Relaxed structures from a DFT study of an O vacancy holding one H in amorphous In-Ga oxide (In:Ga = 3:1)

They can include metastable forms and reference structures, such as a clean host or a free molecule. Learned potentials proposed many of the starting structures, and made any amorphous part.

A periodic cell (Ga18HIn54O107, charge -1), relaxed in HSE06:
180
Lattice="13.2113 0 0 0 13.2113 0 0 0 13.2113" pbc="T T T"
In 5.075 2.717 0.027
In 6.233 7.652 0.223
O 1.809 12.118 0.225
O 12.409 11.536 0.263
O 11.636 1.134 0.459
O 12.113 8.799 0.55
O 9.572 3.62 0.639
O 1.019 1.45 0.651
O 3.055 3.574 0.672
In 8.549 9.975 0.664
In 7.772 0.454 0.805
In 5.424 11.061 0.84
O 7.68 6.066 0.917
O 1.584 6.878 1.006
O 12.201 5.473 1.112
In 2.808 0.333 1.29
In 0.775 10.624 1.325
O 5.954 3.936 1.39
In 10.877 12.379 1.391
In 3.295 8.102 1.516
O 7.332 11.671 1.597
O 5 6.832 1.699
O 7.594 8.456 1.842
Ga 12.874 1.639 1.933
O 10.199 7.157 1.943
O 4.91 9.474 1.962
O 6.684 1.523 2.188
Ga 0.364 6.169 2.159
O 4.418 12.387 2.196
O 9.29 0.177 2.254
In 10.749 4.563 2.279
O 9.865 10.565 2.271
Ga 2.623 3.341 2.415
Ga 5.144 5.219 2.439
Ga 8.48 6.722 2.467
O 2.31 9.896 2.548
In 11.274 8.976 2.573
O 3.573 1.702 2.813
O 11.658 2.745 2.844
O 12.213 0.101 2.899
In 7.355 3.331 3.015
O 1.077 2.484 3.13
O 8.892 4.845 3.142
O 12.856 7.591 3.134
O 3.582 4.657 3.203
O 12.883 10.327 3.158
Ga 8.509 11.857 3.326
O 1.75 12.613 3.309
In 6.303 8.967 3.426
In 5.397 0.583 3.541
O 0.896 5.111 3.584
O 2.824 7.51 3.629
O 6.317 4.962 3.848
In 3.389 11.231 3.808
In 1.226 8.79 4.02
In 10.647 1.106 4.133
O 8.137 7.354 4.21
O 8.851 2.351 4.324
In 2.241 1.112 4.414
O 11.336 5.082 4.364
In 13.136 12.013 4.414
O 7.106 12.765 4.42
O 7.934 10.137 4.489
O 9.831 12.323 4.536
In 12.997 3.603 4.599
O 10.762 8.639 4.62
In 2.592 5.787 4.718
O 5.148 10.444 4.666
O 5.947 2.215 4.868
O 5.564 7.697 4.865
In 11.952 6.961 4.997
Ga 9.019 8.721 5.096
O 3.877 13.159 5.103
In 9.726 4.025 5.405
O 2.455 9.885 5.426
In 6.835 6.191 5.465
O 11.395 2.653 5.628
O 0.636 7.52 5.644
O 11.917 0.025 5.7
O 3.08 3.909 5.698
In 7.649 1.27 5.775
O 1.106 2.002 5.857
Ga 4.807 3.244 5.88
In 4.226 8.82 5.886
In 6.712 11.204 5.957
O 8.69 5.594 6.463
In 10.22 12.131 6.525
O 0.493 4.503 6.574
O 5.792 4.627 6.574
O 3.296 6.831 6.566
O 11.339 6.363 6.936
O 8.968 8.444 6.931
In 1.141 11.169 6.916
O 9.223 0.63 6.961
O 8.474 2.979 7.006
O 6.263 13.084 7.021
In 12.675 1.349 7.112
Ga 1.919 3.34 7.138
In 4.192 0.061 7.284
O 4.184 2.129 7.285
O 5.611 9.791 7.312
In 1.642 7.998 7.373
O 8.29 11.25 7.498
O 6.337 6.892 7.674
Ga 9.728 6.907 7.693
O 3.125 11.577 7.712
Ga 12.686 5.432 7.759
O 11.241 10.984 7.824
In 4.547 5.749 7.936
H 3.265 8.928 7.87
In 7.629 4.549 8.095
O 0.484 9.522 8.144
Ga 9.534 1.918 8.329
O 0.404 12.834 8.262
Ga 6.469 8.519 8.426
O 0.992 2.262 8.467
O 2.961 4.313 8.516
O 11.358 1.95 8.591
In 9.594 9.867 8.583
O 0.629 6.628 8.658
Ga 4.109 10.385 8.811
In 7.23 12.678 8.852
O 5.862 4.34 9.167
O 11.941 4.653 9.207
O 8.903 6.004 9.155
O 10.561 8.006 9.153
In 4.39 2.726 9.334
O 5.287 11.725 9.497
Ga 1.522 0.492 9.57
O 8.781 0.71 9.6
O 3.364 0.798 9.571
O 8.776 3.301 9.583
O 7.846 9.028 9.583
In 12.428 11.51 9.587
In 12.613 8.153 9.677
O 6.008 1.336 9.807
O 5.239 8.92 9.791
In 12.784 2.888 10.046
O 4.097 6.381 9.986
In 2.045 5.557 10.07
O 3.013 9.788 10.22
In 10.213 4.634 10.311
O 10.321 10.748 10.338
O 1.193 12.187 10.707
In 8.712 7.494 10.805
O 7.584 11.97 10.818
Ga 3.706 8.105 10.871
O 12.834 9.826 10.867
In 6.33 10.355 10.911
O 11.7 12.969 10.948
In 7.633 2.043 10.963
In 5.646 5.217 11.037
O 1.92 7.404 10.952
In 4.841 0.12 11.143
O 0.824 1.501 11.055
O 1.099 4.116 11.095
In 9.626 12.597 11.103
O 11.197 3.153 11.433
O 4.289 3.574 11.355
O 6.831 6.816 11.546
O 12.29 7.075 11.524
In 2.439 10.927 11.793
O 7.132 3.877 11.972
O 9.582 5.782 11.95
In 11.235 10.077 12.194
O 4.588 11.503 12.185
In 2.092 2.736 12.276
In 0.044 -0.001 12.372
O 9.048 1.17 12.398
O 9.605 8.585 12.424
O 6.331 1.085 12.546
In 0.705 7.815 12.578
O 4.288 8.063 12.612
O 3.626 1.172 12.668
O 6.74 9.707 12.81
Ga 10.475 2.301 12.861
Ga 8.325 4.787 13.043
O 9.728 11.511 12.962
O 1.81 9.451 13.129
In 10.978 6.968 13.182

A periodic cell (Ga18HIn54O107, charge +1), relaxed in r2SCAN:
180
Lattice="13.2113 0 0 0 13.2113 0 0 0 13.2113" pbc="T T T"
In 5.174 2.662 0.081
In 6.294 7.602 0.2
O 12.424 11.552 0.221
O 1.832 12.081 0.21
O 11.693 1.173 0.417
O 1.078 1.519 0.593
O 3.154 3.618 0.558
O 9.597 3.632 0.636
O 12.167 8.784 0.622
In 8.556 9.975 0.645
In 7.814 0.489 0.706
In 5.483 11.115 0.809
O 7.686 6.072 0.893
In 2.81 0.378 1.245
O 12.274 5.519 1.197
O 1.624 6.986 1.173
In 0.736 10.539 1.24
In 10.896 12.412 1.318
O 5.87 4.108 1.383
In 3.309 8.282 1.446
O 7.381 11.723 1.55
Ga 12.919 1.79 1.847
O 7.587 8.474 1.843
O 6.614 1.636 1.979
O 5.091 7.112 1.966
O 10.199 7.117 1.964
O 9.323 0.28 2.146
O 4.796 9.719 2.111
O 4.464 12.487 2.118
Ga 2.672 3.446 2.28
In 10.715 4.666 2.301
Ga 0.368 6.265 2.286
O 9.827 10.615 2.254
Ga 5.071 5.363 2.467
Ga 8.455 6.74 2.465
In 11.214 8.993 2.604
O 2.214 9.925 2.646
O 3.655 1.852 2.729
O 12.219 0.259 2.822
O 11.66 2.846 2.761
O 1.105 2.679 3.033
In 7.264 3.412 2.981
O 3.373 4.952 3.032
O 12.763 10.44 3.036
O 8.816 4.889 3.133
O 12.837 7.694 3.241
O 1.844 12.835 3.196
Ga 8.482 11.833 3.274
In 5.445 0.645 3.449
In 6.173 8.797 3.4
In 3.424 11.341 3.663
In 10.508 1.226 3.821
O 6.136 4.95 3.921
O 0.752 5.35 3.863
In 0.041 12.164 4.08
O 8.769 2.393 4.247
O 8.05 7.339 4.197
O 2.805 7.792 4.231
In 1.065 9 4.185
O 7.088 12.738 4.339
In 2.374 1.357 4.372
O 11.281 5.052 4.442
O 9.867 12.442 4.378
O 7.845 10.132 4.488
In 12.974 3.594 4.604
O 10.65 8.622 4.613
O 6.013 2.218 4.788
In 2.582 5.758 4.833
O 4.834 10.393 4.859
O 3.901 0.028 5.05
In 11.934 6.99 5.067
O 5.606 7.734 5.054
Ga 8.917 8.696 5.121
O 1.315 10.872 5.343
In 9.712 3.957 5.418
O 11.389 2.4 5.495
O 3.063 3.675 5.5
In 6.834 6.153 5.518
In 7.676 1.209 5.734
O 1.005 1.96 5.764
Ga 4.857 3.227 5.806
O 0.283 8.12 5.94
In 3.997 8.62 5.907
In 6.578 11.107 5.946
O 12.258 12.655 5.857
In 10.089 11.998 6.334
O 8.7 5.536 6.462
O 0.538 4.48 6.583
O 5.827 4.549 6.597
O 3.226 6.585 6.705
O 9.323 0.578 6.869
In 13.156 10.932 6.933
H 2.835 11.113 6.858
In 12.657 1.189 7.034
O 8.498 2.903 6.984
O 11.341 6.32 6.978
O 8.863 8.346 6.956
O 6.297 13.033 6.963
Ga 1.932 3.256 7.104
In 4.235 0.099 7.223
O 4.245 2.143 7.229
O 11.124 10.547 7.271
O 5.572 9.693 7.416
O 8.28 11.183 7.443
In 1.681 8.225 7.526
O 3.289 11.482 7.636
Ga 9.7 6.822 7.684
Ga 12.751 5.449 7.769
O 6.404 6.763 7.752
In 4.582 5.649 7.99
In 7.644 4.482 8.106
Ga 9.586 1.865 8.276
O 0.326 12.664 8.287
O 1.035 2.089 8.376
Ga 6.526 8.414 8.441
O 11.41 1.919 8.513
O 2.953 4.198 8.492
O 0.263 9.607 8.532
In 9.611 9.793 8.535
O 0.652 6.689 8.667
Ga 4.288 10.291 8.829
In 7.28 12.63 8.811
O 5.895 4.253 9.2
O 12.021 4.616 9.192
O 8.919 5.918 9.157
O 10.507 7.927 9.228
In 4.423 2.66 9.292
O 3.421 0.664 9.398
Ga 1.556 0.421 9.467
O 8.858 0.652 9.529
O 5.365 11.671 9.513
O 8.83 3.247 9.561
O 7.889 9.002 9.601
O 6.067 1.253 9.719
In 12.542 8.048 9.799
O 5.309 8.812 9.858
In 12.751 11.325 9.875
In 12.839 2.813 9.991
In 2.034 5.545 10.018
O 4.116 6.295 10.022
O 3.037 9.689 10.105
O 10.622 10.723 10.162
In 10.28 4.601 10.294
O 7.774 11.853 10.729
O 1.358 12.13 10.694
In 8.768 7.43 10.784
In 7.677 2.002 10.9
Ga 3.763 8.022 10.882
In 6.462 10.292 10.891
O 0.943 1.444 10.976
O 1.106 4.078 11.027
O 1.979 7.346 11.032
In 9.779 12.581 11.005
O 11.847 12.946 10.961
In 4.864 0.082 11.089
In 5.655 5.135 11.071
O 12.994 9.602 11.201
O 4.306 3.451 11.314
O 11.262 3.118 11.395
O 6.868 6.754 11.525
O 12.331 6.909 11.588
In 2.569 10.857 11.783
O 7.123 3.793 12.027
O 9.612 5.745 11.951
In 2.227 2.748 12.148
O 4.637 11.451 12.141
In 11.247 10.037 12.248
O 9.122 1.158 12.319
In 0.148 0.046 12.399
O 6.374 1.016 12.445
O 9.636 8.568 12.435
O 3.683 1.127 12.627
In 0.731 7.803 12.612
O 4.342 7.985 12.654
Ga 10.506 2.326 12.837
O 6.734 9.69 12.834
O 9.758 11.487 12.884
Ga 8.338 4.772 13.024
In 11.006 6.924 13.21
O 1.989 9.397 13.181

A periodic cell (Ga18HIn54O107, charge +1), relaxed in HSE06:
180
Lattice="13.2113 0 0 0 13.2113 0 0 0 13.2113" pbc="T T T"
In 5.137 2.705 0.037
In 6.296 7.607 0.19
O 12.429 11.551 0.234
O 1.835 12.082 0.231
O 11.689 1.168 0.418
O 1.071 1.499 0.6
O 3.112 3.617 0.563
O 9.618 3.641 0.6
O 12.162 8.789 0.613
In 8.56 9.975 0.643
In 7.804 0.52 0.729
In 5.494 11.116 0.822
O 7.673 6.069 0.874
In 2.817 0.377 1.244
O 12.258 5.534 1.203
O 1.617 7.004 1.171
In 0.739 10.539 1.247
In 10.892 12.404 1.308
O 5.853 4.074 1.383
In 3.311 8.286 1.431
O 7.384 11.741 1.537
O 7.573 8.474 1.82
Ga 12.915 1.766 1.853
O 5.077 7.101 1.946
O 10.185 7.153 1.928
O 9.332 0.27 2.142
O 6.659 1.629 2.054
O 4.802 9.722 2.123
O 4.466 12.489 2.13
Ga 2.667 3.433 2.294
In 10.725 4.642 2.285
Ga 0.365 6.271 2.281
O 9.818 10.617 2.252
Ga 8.46 6.73 2.441
Ga 5.076 5.353 2.454
In 11.215 8.992 2.592
O 3.632 1.83 2.731
O 2.208 9.907 2.652
O 12.21 0.243 2.828
O 11.66 2.833 2.754
O 1.099 2.656 3.039
In 7.277 3.42 2.983
O 12.759 10.432 3.02
O 3.401 4.915 3.059
O 8.833 4.886 3.075
O 12.83 7.686 3.245
O 1.841 12.802 3.226
Ga 8.479 11.855 3.266
In 6.182 8.775 3.385
In 5.437 0.656 3.468
In 3.434 11.32 3.634
In 10.509 1.229 3.814
O 0.775 5.318 3.829
O 6.177 4.974 3.888
In 0.022 12.138 4.084
O 8.041 7.335 4.17
O 2.798 7.781 4.24
In 1.059 8.977 4.194
O 8.782 2.407 4.258
O 7.08 12.736 4.347
In 2.351 1.333 4.372
O 11.282 5.042 4.434
O 9.846 12.465 4.39
O 7.822 10.121 4.491
In 12.977 3.593 4.601
O 10.634 8.6 4.586
O 6.011 2.215 4.817
In 2.579 5.75 4.828
O 4.787 10.417 4.899
O 3.897 0.063 5.061
In 11.907 6.984 5.059
O 5.62 7.764 5.057
Ga 8.906 8.688 5.104
In 9.734 3.946 5.434
O 1.233 10.831 5.354
O 11.393 2.404 5.481
O 3.067 3.666 5.536
In 6.826 6.16 5.506
In 7.679 1.21 5.724
O 1.002 1.967 5.763
Ga 4.855 3.214 5.839
O 0.294 8.031 5.919
In 3.982 8.607 5.903
In 6.568 11.095 5.949
O 12.258 12.676 5.862
In 10.069 12.013 6.337
O 8.689 5.527 6.442
O 0.523 4.48 6.591
O 5.829 4.561 6.579
O 3.246 6.559 6.68
O 9.283 0.569 6.889
O 8.882 8.34 6.937
H 2.872 11.108 6.902
In 12.665 1.199 7.032
O 8.521 2.907 6.986
O 11.329 6.304 6.968
In 13.13 10.965 6.957
O 6.297 13.01 6.976
Ga 1.919 3.274 7.112
In 4.249 0.106 7.206
O 11.104 10.556 7.238
O 4.293 2.134 7.268
O 5.571 9.707 7.436
O 8.279 11.177 7.444
In 1.66 8.234 7.503
O 6.393 6.774 7.743
Ga 9.693 6.817 7.672
O 3.308 11.509 7.668
Ga 12.748 5.465 7.773
In 4.584 5.648 7.976
In 7.649 4.476 8.088
Ga 9.582 1.859 8.285
O 0.322 12.664 8.313
O 1.031 2.089 8.376
Ga 6.514 8.416 8.444
O 11.409 1.914 8.499
O 2.959 4.199 8.5
O 0.238 9.607 8.519
In 9.618 9.79 8.52
O 0.65 6.7 8.678
In 7.289 12.623 8.813
Ga 4.306 10.308 8.854
O 8.922 5.909 9.142
O 5.901 4.255 9.176
O 12.013 4.616 9.187
O 10.507 7.925 9.218
In 4.428 2.662 9.312
O 3.419 0.681 9.433
Ga 1.558 0.426 9.488
O 8.853 0.651 9.543
O 8.825 3.241 9.56
O 7.898 8.989 9.585
O 5.386 11.672 9.558
O 6.067 1.257 9.759
In 12.53 8.057 9.794
O 5.323 8.823 9.874
In 12.759 11.326 9.893
In 12.84 2.822 9.979
In 2.053 5.552 10.019
O 4.131 6.303 10.01
O 3.065 9.708 10.137
O 10.63 10.725 10.139
In 10.273 4.588 10.281
O 7.8 11.834 10.71
O 1.357 12.134 10.72
In 8.778 7.429 10.77
In 7.681 2.005 10.912
Ga 3.775 8.029 10.887
In 6.497 10.285 10.886
O 0.916 1.447 10.984
O 1.128 4.071 11
In 5.686 5.15 11.032
In 9.781 12.566 11.002
O 11.841 12.916 10.987
In 4.867 0.095 11.11
O 2.007 7.33 11.052
O 12.98 9.603 11.189
O 4.323 3.488 11.316
O 11.255 3.104 11.371
O 6.878 6.765 11.519
O 12.345 6.934 11.592
In 2.584 10.875 11.803
O 9.628 5.755 11.927
O 7.146 3.819 11.996
In 2.194 2.745 12.162
In 11.251 10.035 12.245
O 4.625 11.495 12.185
O 9.112 1.15 12.329
In 0.143 0.037 12.408
O 9.639 8.574 12.416
O 6.365 1.059 12.481
O 3.67 1.153 12.627
In 0.742 7.814 12.604
O 4.354 8.009 12.659
Ga 10.509 2.315 12.819
O 6.739 9.708 12.831
O 9.772 11.467 12.878
Ga 8.355 4.785 13.005
In 11.012 6.939 13.199
O 1.982 9.409 13.178

A periodic cell (Ga18HIn54O107, charge +1), relaxed in r2SCAN:
180
Lattice="13.2113 0 0 0 13.2113 0 0 0 13.2113" pbc="T T T"
In 5.133 2.621 0.129
In 6.286 7.595 0.233
O 12.376 11.522 0.179
O 1.77 12.081 0.234
O 11.656 1.135 0.417
O 1.045 1.508 0.587
O 3.137 3.63 0.562
O 9.608 3.62 0.641
O 12.174 8.783 0.557
In 7.803 0.432 0.747
In 8.511 9.985 0.662
In 5.434 11.108 0.816
O 7.688 6.059 0.898
O 12.259 5.484 1.137
O 1.63 6.946 1.123
In 0.697 10.487 1.185
In 2.767 0.353 1.273
In 10.886 12.383 1.337
O 5.898 4.06 1.391
In 3.31 8.223 1.522
O 7.336 11.694 1.563
Ga 12.906 1.754 1.843
O 7.6 8.458 1.861
O 6.626 1.588 2.024
O 5.112 7.059 1.972
O 10.209 7.083 1.954
O 4.822 9.639 2.052
O 9.306 0.197 2.244
Ga 0.36 6.215 2.222
O 4.42 12.443 2.15
Ga 2.665 3.428 2.284
In 10.716 4.636 2.282
O 9.822 10.587 2.279
Ga 5.096 5.319 2.469
Ga 8.461 6.721 2.47
In 11.202 8.962 2.571
O 2.217 9.893 2.552
O 3.662 1.842 2.715
O 12.207 0.221 2.822
O 11.657 2.815 2.757
O 1.103 2.647 3.039
In 7.27 3.365 3.013
O 3.393 4.924 3.021
O 12.759 10.387 2.997
O 8.82 4.858 3.14
O 12.817 7.646 3.161
O 1.796 12.848 3.19
In 6.194 8.846 3.41
Ga 8.577 11.793 3.36
In 5.461 0.581 3.469
In 3.334 11.328 3.737
O 0.768 5.304 3.788
In 10.528 1.183 3.859
O 6.146 4.916 3.939
O 2.871 7.764 4.097
In 1.078 8.922 4.084
In 0.008 12.089 4.071
O 8.101 7.309 4.214
O 8.798 2.361 4.263
In 2.374 1.341 4.352
O 11.282 5.008 4.432
O 7.166 12.72 4.371
O 7.891 10.119 4.481
O 10.015 12.349 4.483
In 12.991 3.574 4.585
O 10.695 8.629 4.614
O 6.034 2.176 4.811
In 2.581 5.757 4.786
O 4.927 10.402 4.774
O 3.911 0.014 5.006
In 11.915 6.942 5.01
O 5.644 7.758 5.06
Ga 8.953 8.686 5.113
O 1.51 10.809 5.11
In 9.704 3.947 5.414
O 11.44 2.365 5.496
O 3.099 3.71 5.512
In 6.834 6.152 5.516
In 7.723 1.166 5.761
O 1.075 1.969 5.792
Ga 4.877 3.202 5.814
O 0.404 7.86 5.777
In 4.016 8.688 5.844
In 6.646 11.115 5.948
O 12.54 12.569 5.958
O 8.69 5.531 6.482
In 10.378 12.009 6.465
O 0.531 4.48 6.556
O 5.854 4.532 6.607
O 3.234 6.561 6.673
O 9.429 0.564 6.855
In 12.709 1.236 7.04
O 8.521 2.877 6.983
O 11.327 6.339 6.958
O 8.928 8.388 6.95
O 6.289 13.036 6.962
Ga 1.955 3.271 7.096
In 1.005 11.248 7.077
In 4.202 0.06 7.171
O 4.215 2.112 7.233
In 1.702 8.044 7.365
O 5.529 9.747 7.421
O 8.301 11.213 7.455
O 3.13 11.555 7.552
Ga 12.715 5.425 7.732
Ga 9.695 6.845 7.694
O 6.348 6.807 7.771
O 11.291 10.827 7.835
In 4.593 5.623 7.979
In 7.657 4.453 8.109
Ga 9.61 1.834 8.284
O 0.405 12.813 8.341
O 1.044 2.183 8.413
O 0.656 9.627 8.396
O 11.432 1.92 8.521
O 2.971 4.217 8.486
Ga 6.372 8.439 8.5
O 0.623 6.668 8.631
In 9.539 9.83 8.577
Ga 4.189 10.459 8.673
In 7.239 12.638 8.826
O 5.907 4.231 9.201
O 11.986 4.64 9.183
O 8.896 5.942 9.167
O 10.493 7.963 9.213
In 4.419 2.646 9.3
O 8.83 0.644 9.527
O 3.405 0.717 9.534
H 1.93 9.848 9.481
O 5.309 11.696 9.492
Ga 1.564 0.476 9.575
O 8.838 3.234 9.556
O 7.757 9.014 9.626
O 6.065 1.259 9.73
In 12.551 8.082 9.709
In 12.415 11.439 9.652
O 5.085 8.886 9.88
O 2.831 9.912 9.918
In 12.828 2.859 9.992
In 2.026 5.543 9.98
O 4.136 6.217 10.051
In 10.25 4.611 10.294
O 10.322 10.71 10.334
O 1.203 12.147 10.71
In 8.712 7.451 10.801
O 7.587 11.964 10.827
In 7.661 2.003 10.91
O 2.004 7.435 10.897
Ga 3.832 7.879 10.935
O 12.85 9.733 10.937
In 6.356 10.322 10.907
O 11.711 12.98 10.919
O 0.877 1.489 11.025
In 4.874 0.097 11.122
O 1.111 4.119 11.05
In 5.683 5.076 11.093
In 9.641 12.588 11.082
O 4.324 3.414 11.34
O 11.246 3.137 11.402
O 6.808 6.775 11.521
O 12.362 6.963 11.537
In 2.487 10.948 11.789
O 7.173 3.8 12.013
O 9.607 5.761 11.95
O 4.574 11.423 12.122
In 2.207 2.744 12.171
In 11.201 10.039 12.204
In 0.06 0.017 12.357
O 9.081 1.168 12.36
O 6.354 1.025 12.486
O 9.607 8.551 12.457
In 0.776 7.745 12.567
O 3.654 1.104 12.67
O 4.307 7.919 12.698
Ga 10.5 2.314 12.829
O 6.696 9.668 12.826
Ga 8.359 4.764 13.042
O 9.693 11.514 12.954
O 1.937 9.392 13.069
In 11.016 6.93 13.176

A periodic cell (Ga18HIn54O107, charge +1), relaxed in HSE06:
180
Lattice="13.2113 0 0 0 13.2113 0 0 0 13.2113" pbc="T T T"
In 5.087 2.658 0.088
In 6.284 7.589 0.244
O 12.376 11.525 0.189
O 1.772 12.078 0.244
O 11.647 1.132 0.415
O 3.088 3.644 0.549
O 1.034 1.491 0.593
O 9.634 3.634 0.613
O 12.156 8.803 0.556
In 8.506 9.988 0.658
In 7.785 0.445 0.758
In 5.423 11.086 0.834
O 7.687 6.052 0.888
O 12.257 5.506 1.144
O 1.637 6.96 1.143
In 0.703 10.485 1.181
In 2.764 0.342 1.276
In 10.879 12.379 1.326
O 5.891 4.02 1.386
O 7.325 11.704 1.532
In 3.329 8.176 1.638
Ga 12.897 1.737 1.844
O 7.602 8.458 1.849
O 10.208 7.109 1.928
O 5.136 7.028 1.992
O 6.678 1.577 2.089
O 4.843 9.615 2.079
O 9.309 0.186 2.238
Ga 0.358 6.225 2.231
O 4.417 12.433 2.164
Ga 2.656 3.418 2.276
In 10.731 4.626 2.266
O 9.811 10.592 2.283
Ga 5.117 5.286 2.469
Ga 8.474 6.719 2.452
In 11.207 8.97 2.561
O 2.223 9.898 2.556
O 3.643 1.829 2.7
O 11.657 2.811 2.749
O 12.196 0.211 2.824
O 1.095 2.644 3.039
In 7.303 3.366 3.001
O 3.421 4.884 3.035
O 12.771 10.387 2.994
O 8.845 4.857 3.098
O 12.819 7.651 3.166
O 1.789 12.846 3.207
In 6.225 8.834 3.42
Ga 8.585 11.807 3.359
In 5.464 0.583 3.468
In 3.329 11.332 3.744
In 10.531 1.187 3.848
O 0.785 5.286 3.776
O 6.19 4.902 3.923
O 2.863 7.739 4.033
In 1.083 8.922 4.084
In 0.004 12.084 4.073
O 8.084 7.308 4.196
In 2.358 1.348 4.337
O 8.812 2.371 4.27
O 11.287 5.008 4.43
O 7.168 12.71 4.374
O 7.882 10.106 4.493
O 10.005 12.37 4.498
In 12.99 3.576 4.585
O 10.684 8.607 4.587
O 6.028 2.148 4.845
In 2.592 5.741 4.769
O 4.912 10.42 4.803
O 3.905 0.036 4.977
In 11.909 6.946 5.007
O 5.638 7.765 5.063
Ga 8.952 8.672 5.105
O 1.499 10.809 5.116
In 9.722 3.941 5.422
O 11.445 2.364 5.481
O 3.103 3.679 5.527
In 6.825 6.151 5.504
In 7.732 1.162 5.749
O 1.075 1.967 5.788
Ga 4.88 3.184 5.84
O 0.408 7.844 5.755
In 4.015 8.698 5.849
In 6.654 11.104 5.959
O 12.542 12.578 5.956
O 8.68 5.526 6.468
In 10.379 12.029 6.468
O 0.513 4.468 6.568
O 5.85 4.541 6.59
O 3.216 6.509 6.645
O 9.398 0.552 6.871
O 8.955 8.387 6.938
In 12.722 1.235 7.036
O 8.544 2.879 6.975
O 11.328 6.333 6.95
O 6.299 13.019 6.965
In 4.231 0.07 7.092
Ga 1.943 3.279 7.099
In 1.031 11.253 7.085
O 4.245 2.095 7.265
In 1.71 8.041 7.332
O 5.51 9.759 7.458
O 8.278 11.205 7.472
O 3.138 11.623 7.554
Ga 12.716 5.436 7.741
Ga 9.702 6.848 7.694
O 6.312 6.825 7.773
O 11.258 10.851 7.84
In 4.587 5.614 7.96
In 7.668 4.444 8.091
Ga 9.607 1.825 8.29
O 1.037 2.177 8.41
O 0.671 9.619 8.354
O 0.411 12.802 8.351
O 11.432 1.907 8.501
O 2.978 4.209 8.489
Ga 6.328 8.439 8.537
O 0.629 6.68 8.633
In 9.523 9.829 8.577
Ga 4.18 10.509 8.671
In 7.227 12.636 8.84
O 5.918 4.219 9.171
O 11.975 4.641 9.181
O 8.898 5.94 9.156
O 10.501 7.968 9.203
In 4.423 2.639 9.32
H 1.935 9.884 9.446
O 8.816 0.641 9.537
O 8.837 3.228 9.543
O 5.309 11.703 9.523
Ga 1.557 0.482 9.598
O 3.386 0.765 9.633
O 7.745 9.001 9.627
In 12.374 11.466 9.636
In 12.553 8.096 9.701
O 6.064 1.255 9.763
O 5.078 8.884 9.939
O 2.823 9.972 9.888
In 12.819 2.865 9.977
In 2.05 5.541 9.976
O 4.161 6.197 10.046
In 10.237 4.602 10.283
O 10.286 10.714 10.329
O 1.193 12.168 10.739
In 8.71 7.456 10.799
O 7.575 11.962 10.834
In 7.662 2.002 10.917
O 2.053 7.416 10.908
O 12.807 9.77 10.879
In 6.348 10.329 10.922
O 11.684 12.96 10.935
O 0.829 1.497 11.032
O 1.132 4.109 11.02
Ga 3.879 7.83 10.982
In 5.731 5.07 11.054
In 9.618 12.575 11.089
In 4.866 0.112 11.152
O 4.359 3.441 11.345
O 11.23 3.125 11.377
O 6.816 6.773 11.529
O 12.401 7.011 11.55
In 2.48 10.958 11.784
O 9.635 5.78 11.93
O 7.226 3.825 11.973
In 2.163 2.728 12.181
In 11.202 10.046 12.19
O 4.56 11.445 12.153
In 0.045 0.005 12.357
O 9.066 1.16 12.37
O 9.611 8.558 12.439
O 6.339 1.065 12.514
In 0.829 7.725 12.571
O 3.637 1.129 12.687
Ga 10.497 2.305 12.813
O 4.307 7.889 12.75
O 6.688 9.665 12.831
Ga 8.389 4.784 13.023
O 1.9 9.413 13.038
O 9.702 11.493 12.954
In 11.033 6.96 13.167
